Relaxed crystal structures

Zr4Cd2O (C2/m), relaxed in r2SCAN:
{"group": "C2/m", "cell": {"a": 11.879, "b": 3.31, "c": 8.388, "beta": 124.49}, "sites": [["Zr", "4i", 0.1123, 0, 0.3451], ["Zr", "4i", 0.3642, 0, 0.9695], ["Cd", "4i", 0.373, 0, 0.3293], ["O", "2a", 0, 0, 0]]}

Hf4Zn2O (C2/m), relaxed in r2SCAN:
{"group": "C2/m", "cell": {"a": 11.034, "b": 3.319, "c": 7.819, "beta": 125.16}, "sites": [["Hf", "4i", 0.1005, 0, 0.3534], ["Hf", "4i", 0.3468, 0, 0.948], ["Zn", "4i", 0.3778, 0, 0.3337], ["O", "2a", 0, 0, 0]]}

Hf4Cd2O (C2/m), relaxed in r2SCAN:
{"group": "C2/m", "cell": {"a": 11.659, "b": 3.25, "c": 8.314, "beta": 124.26}, "sites": [["Hf", "4i", 0.1135, 0, 0.3436], ["Hf", "4i", 0.3631, 0, 0.9725], ["Cd", "4i", 0.3724, 0, 0.3297], ["O", "2a", 0, 0, 0]]}

Ti4Zn2O (C2/m), relaxed in r2SCAN:
{"group": "C2/m", "cell": {"a": 10.516, "b": 3.046, "c": 7.466, "beta": 124.04}, "sites": [["Ti", "4i", 0.1078, 0, 0.3476], ["Ti", "4i", 0.3547, 0, 0.9583], ["Zn", "4i", 0.3755, 0, 0.3319], ["O", "2a", 0, 0, 0]]}

Mg2Zr4O (C2/m), relaxed in r2SCAN:
{"group": "C2/m", "cell": {"a": 12.005, "b": 3.264, "c": 8.462, "beta": 123.17}, "sites": [["Zr", "4i", 0.1163, 0, 0.3379], ["Zr", "4i", 0.366, 0, 0.9747], ["Mg", "4i", 0.3747, 0, 0.3308], ["O", "2a", 0, 0, 0]]}
